Relaxed crystal structures

SiC3 (Pnnm), relaxed in r2SCAN+rVV10:
{"group": "Pnnm", "cell": {"a": 9.765, "b": 4.953, "c": 3.117}, "sites": [["Si", "4g", 0.2179, 0.2879, 0], ["C", "4g", 0.1925, 0.9107, 0], ["C", "4g", 0.0392, 0.8777, 0], ["C", "4g", 0.0312, 0.3715, 0]]}

SiC2 (Pbam), relaxed in r2SCAN+rVV10:
{"group": "Pbam", "cell": {"a": 15.068, "b": 4.991, "c": 3.091}, "sites": [["Si", "4g", 0.1391, 0.2938, 0], ["Si", "4h", 0.1858, 0.7912, 0.5], ["C", "4h", 0.1967, 0.4178, 0.5], ["C", "4g", 0.1264, 0.916, 0], ["C", "4g", 0.0263, 0.8787, 0], ["C", "4g", 0.0188, 0.3705, 0]]}

Si3C2 (R3m), relaxed in r2SCAN+rVV10:
{"group": "R3m", "cell": {"a": 3.133, "c": 41.023}, "sites": [["Si", "3a", 0, 0, 0], ["C", "3a", 0, 0, 0.0458], ["Si", "3a", 0, 0, 0.394], ["C", "3a", 0, 0, 0.4398], ["Si", "3a", 0, 0, 0.7883], ["C", "3a", 0, 0, 0.8343], ["Si", "3a", 0, 0, 0.1825], ["C", "3a", 0, 0, 0.2289], ["Si", "3a", 0, 0, 0.5768], ["Si", "3a", 0, 0, 0.6342]]}

SiC9 (Pnnm), relaxed in r2SCAN+rVV10:
{"group": "Pnnm", "cell": {"a": 22.555, "b": 4.913, "c": 3.175}, "sites": [["Si", "4g", 0.2373, 0.4095, 0], ["C", "4g", 0.2237, 0.0285, 0], ["C", "4g", 0.1573, 0.0021, 0], ["C", "4g", 0.1572, 0.4978, 0], ["C", "4g", 0.1252, 0.2505, 0], ["C", "4g", 0.127, 0.7498, 0], ["C", "4g", 0.0623, 0.2497, 0], ["C", "4g", 0.0631, 0.7503, 0], ["C", "4g", 0.0315, -0.0004, 0], ["C", "4g", 0.0316, 0.5003, 0]]}

Si3C13 (P2), relaxed in r2SCAN+rVV10:
{"group": "P2", "cell": {"a": 10.676, "b": 4.266, "c": 3.095, "beta": 93.35}, "sites": [["Si", "1b", 0, 0.5, 0.5], ["C", "1a", 0, 0.7465, 0], ["Si", "2e", 0.1441, -0.0137, 0.0513], ["C", "2e", 0.1466, 0.2529, 0.5277], ["C", "2e", 0.2691, 0.4163, 0.4256], ["C", "2e", 0.2741, 0.7357, 0.3085], ["C", "2e", 0.3844, 0.2424, 0.449], ["C", "2e", 0.3865, 0.9052, 0.4108], ["C", "1d", 0.5, 0.4078, 0.5], ["C", "1d", 0.5, 0.7414, 0.5]]}

Si3C2 (I41/amd), relaxed in r2SCAN+rVV10:
{"group": "I4_1/amd", "origin": 1, "cell": {"a": 3.152, "c": 23.621}, "sites": [["Si", "4a", 0, 0, 0], ["C", "8e", 0, 0, 0.2048], ["Si", "8e", 0, 0, 0.5894]]}

Si3C4 (Pbam), relaxed in r2SCAN+rVV10:
{"group": "Pbam", "cell": {"a": 36.343, "b": 5.023, "c": 3.079}, "sites": [["C", "4g", 0.0111, 0.8793, 0], ["C", "4g", 0.0074, 0.3697, 0], ["C", "4g", 0.0528, 0.9202, 0], ["Si", "4g", 0.0571, 0.2962, 0], ["Si", "4h", 0.0777, 0.7947, 0.5], ["C", "4h", 0.0805, 0.4223, 0.5], ["Si", "4h", 0.1287, 0.2982, 0.5], ["C", "4h", 0.127, 0.9219, 0.5], ["Si", "4g", 0.1518, 0.7981, 0], ["C", "4g", 0.1529, 0.422, 0], ["Si", "4g", 0.2016, 0.2985, 0], ["C", "4g", 0.2008, 0.9222, 0], ["Si", "4h", 0.2253, 0.7985, 0.5], ["C", "4h", 0.2259, 0.4222, 0.5]]}
